Relaxed structures: Fm-3m KBr(100) on I4/mmm Ca4Sb2O(001)

5 cells of KBr(100) on 5 of Ca4Sb2O(001), with [03-1] along [2-10]; the film is strained by +1.1% and +1.1% in the plane and +0.1% along its normal. The learned potential PET-MAD placed the film on the substrate, for up to three pairs of terminations. DFT then relaxed up to 6 Å on each side of the interface, with the rest of the substrate held and the rest of the film rigid, and the same atoms of each slab alone.

The interface (30 Br, 60 Ca, 30 K, 15 O and 30 Sb atoms), relaxed in r2SCAN+rVV10:
165
Lattice="4.679 9.358 0 -9.358 4.679 0 0 0 56" pbc="T T F"
Ca 0 0 7.473
Ca -4.679 4.679 7.473
Ca 0 4.679 7.473
Ca -4.679 9.357 7.473
Ca 0 9.357 7.473
Sb -2.343 2.341 7.709
Sb -7.022 7.02 7.709
Sb -2.343 7.02 7.709
Sb 2.336 7.02 7.709
Sb -2.343 11.699 7.709
O -4.679 4.677 9.942
O 0 4.677 9.942
O -4.679 9.356 9.942
O 0 9.356 9.942
O 4.679 9.356 9.942
Ca -4.678 2.338 9.999
Ca 0.001 2.338 9.999
Ca -7.02 4.676 9.998
Ca -2.341 4.676 9.998
Ca 2.338 4.676 9.998
Ca -4.678 7.017 9.999
Ca 0.001 7.017 9.999
Ca -2.341 9.355 9.998
Ca 2.338 9.355 9.998
Ca -4.678 11.696 9.999
Sb -2.34 2.34 12.266
Sb -7.018 7.019 12.266
Sb -2.339 7.019 12.266
Sb 2.34 7.019 12.266
Sb -2.34 11.697 12.266
Ca 0 0 12.688
Ca -4.679 4.679 12.688
Ca 0 4.679 12.688
Ca -4.679 9.358 12.688
Ca 0 9.358 12.688
Ca -2.34 2.34 15.442
Ca -7.018 7.019 15.442
Ca -2.339 7.019 15.442
Ca 2.34 7.019 15.442
Ca -2.34 11.697 15.442
Sb 0 0 15.864
Sb -4.679 4.679 15.864
Sb 0 4.679 15.864
Sb -4.679 9.358 15.864
Sb 0 9.358 15.864
Ca -4.679 2.339 18.128
O -2.34 2.34 18.128
Ca 0 2.34 18.128
Ca -7.018 4.679 18.128
Ca -2.34 4.679 18.128
Ca 2.339 4.679 18.128
O -7.018 7.019 18.128
Ca -4.679 7.019 18.128
O -2.339 7.019 18.128
Ca 0 7.018 18.128
O 2.34 7.019 18.128
Ca -2.34 9.358 18.128
Ca 2.339 9.358 18.128
Ca -4.679 11.697 18.128
O -2.34 11.697 18.128
Sb 0 0 20.392
Sb -4.679 4.679 20.392
Sb 0 4.679 20.392
Sb -4.679 9.358 20.392
Sb 0 9.358 20.392
Ca -2.34 2.34 20.814
Ca -7.018 7.019 20.814
Ca -2.339 7.019 20.814
Ca 2.34 7.019 20.814
Ca -2.34 11.697 20.814
Ca 0 0 23.569
Ca -4.679 4.679 23.569
Ca 0 4.679 23.569
Ca -4.679 9.358 23.569
Ca 0 9.358 23.569
Sb -2.34 2.34 23.991
Sb -7.018 7.019 23.991
Sb -2.339 7.019 23.991
Sb 2.34 7.019 23.991
Sb -2.34 11.697 23.991
Ca -4.671 2.356 26.226
O 0.001 4.68 26.227
Ca 0.01 6.993 26.245
Ca -2.349 9.351 26.228
Ca 0.009 2.344 26.297
Ca -7.049 4.695 26.277
Ca -2.316 4.673 26.263
Ca 2.336 4.67 26.297
Ca -4.69 7.021 26.276
O -4.663 9.356 26.343
O -0.002 9.366 26.326
Ca 2.365 9.359 26.255
Ca -4.69 11.693 26.278
O -4.684 14.024 26.287
O -4.684 4.678 26.354
Sb -2.326 6.992 28.537
Sb -2.329 11.711 28.532
Sb -2.31 2.332 28.554
Sb -7.033 7.049 28.582
Sb 2.304 7.002 28.564
Ca -0.017 9.411 28.67
Ca -4.708 4.647 28.756
Ca -4.537 9.329 28.87
Ca -0.013 4.736 28.953
Ca 4.619 9.268 28.959
Br -0.144 5.293 32
Br 3.902 8.362 31.998
Br -3.24 9.139 31.981
K -6.394 9.35 32.143
K -0.607 2.14 32.163
K -3.35 5.892 32.173
K 0.647 8.508 32.17
K -2.354 12.251 32.155
Br -3.882 2.482 32.3
Br -6.582 6.095 32.412
K -2.957 9.071 35.342
Br -0.585 2.063 35.443
K -0.122 5.298 35.425
Br -3.341 5.811 35.445
K 3.69 8.156 35.363
Br 0.366 8.551 35.374
Br -6.235 9.565 35.399
K -3.869 2.522 35.459
K -6.651 6.22 35.504
Br -2.455 12.289 35.473
K -0.583 2.041 38.692
Br -3.858 2.509 38.692
Br -0.115 5.316 38.692
K -3.39 5.784 38.692
Br -6.665 6.252 38.692
Br 3.628 8.124 38.692
K 0.353 8.592 38.692
Br -2.922 9.059 38.692
K -6.198 9.527 38.692
K -2.454 12.335 38.692
Br -0.583 2.041 41.967
K -3.858 2.509 41.967
K -0.115 5.316 41.967
Br -3.39 5.784 41.967
K -6.665 6.252 41.967
K 3.628 8.124 41.967
Br 0.353 8.592 41.967
K -2.922 9.059 41.967
Br -6.198 9.527 41.967
Br -2.454 12.335 41.967
K -0.57 2.048 45.247
Br -3.862 2.506 45.236
Br -0.119 5.313 45.236
K -3.378 5.791 45.247
Br -6.67 6.249 45.236
Br 3.624 8.121 45.236
K 0.366 8.599 45.247
Br -2.926 9.056 45.236
K -6.185 9.534 45.247
K -2.442 12.342 45.247
Br -0.581 2.037 48.516
K -3.856 2.507 48.497
K -0.112 5.314 48.497
Br -3.388 5.78 48.516
K -6.663 6.25 48.497
K 3.631 8.122 48.497
Br 0.355 8.588 48.516
K -2.92 9.058 48.497
Br -6.196 9.523 48.516
Br -2.453 12.331 48.516

The strained slab of Fm-3m KBr(100) alone (30 Br and 30 K atoms), relaxed in r2SCAN+rVV10:
60
Lattice="4.679 9.358 0 -9.358 4.679 0 0 0 30.24" pbc="T T F"
Br -3.852 2.504 6.936
Br -0.111 5.307 6.939
Br -6.665 6.241 6.936
Br 3.631 8.106 6.934
Br -2.913 9.05 6.933
K -0.581 2.03 6.969
K -3.386 5.779 6.967
K 0.366 8.582 6.966
K -6.195 9.511 6.966
K -2.447 12.318 6.965
Br -0.588 2.031 10.22
K -3.863 2.501 10.205
K -0.118 5.307 10.205
Br -3.397 5.775 10.219
K -6.668 6.242 10.207
K 3.624 8.116 10.203
Br 0.348 8.586 10.221
K -2.926 9.051 10.202
Br -6.2 9.517 10.219
Br -2.46 12.327 10.216
K -0.595 2.035 13.484
Br -3.87 2.503 13.484
Br -0.127 5.31 13.484
K -3.402 5.778 13.484
Br -6.678 6.246 13.484
Br 3.616 8.118 13.484
K 0.341 8.586 13.484
Br -2.934 9.054 13.484
K -6.21 9.521 13.484
K -2.466 12.329 13.484
Br -0.595 2.035 16.758
K -3.87 2.503 16.758
K -0.127 5.31 16.758
Br -3.402 5.778 16.758
K -6.678 6.246 16.758
K 3.616 8.118 16.758
Br 0.341 8.586 16.758
K -2.934 9.054 16.758
Br -6.21 9.521 16.758
Br -2.466 12.329 16.758
K -0.582 2.042 20.038
Br -3.874 2.5 20.027
Br -0.131 5.307 20.027
K -3.39 5.785 20.038
Br -6.682 6.243 20.027
Br 3.612 8.115 20.027
K 0.354 8.593 20.038
Br -2.938 9.051 20.027
K -6.197 9.528 20.038
K -2.454 12.336 20.038
Br -0.593 2.031 23.307
K -3.868 2.501 23.288
K -0.125 5.309 23.288
Br -3.4 5.774 23.307
K -6.675 6.244 23.288
K 3.619 8.116 23.288
Br 0.343 8.582 23.307
K -2.932 9.052 23.288
Br -6.208 9.518 23.307
Br -2.465 12.325 23.307
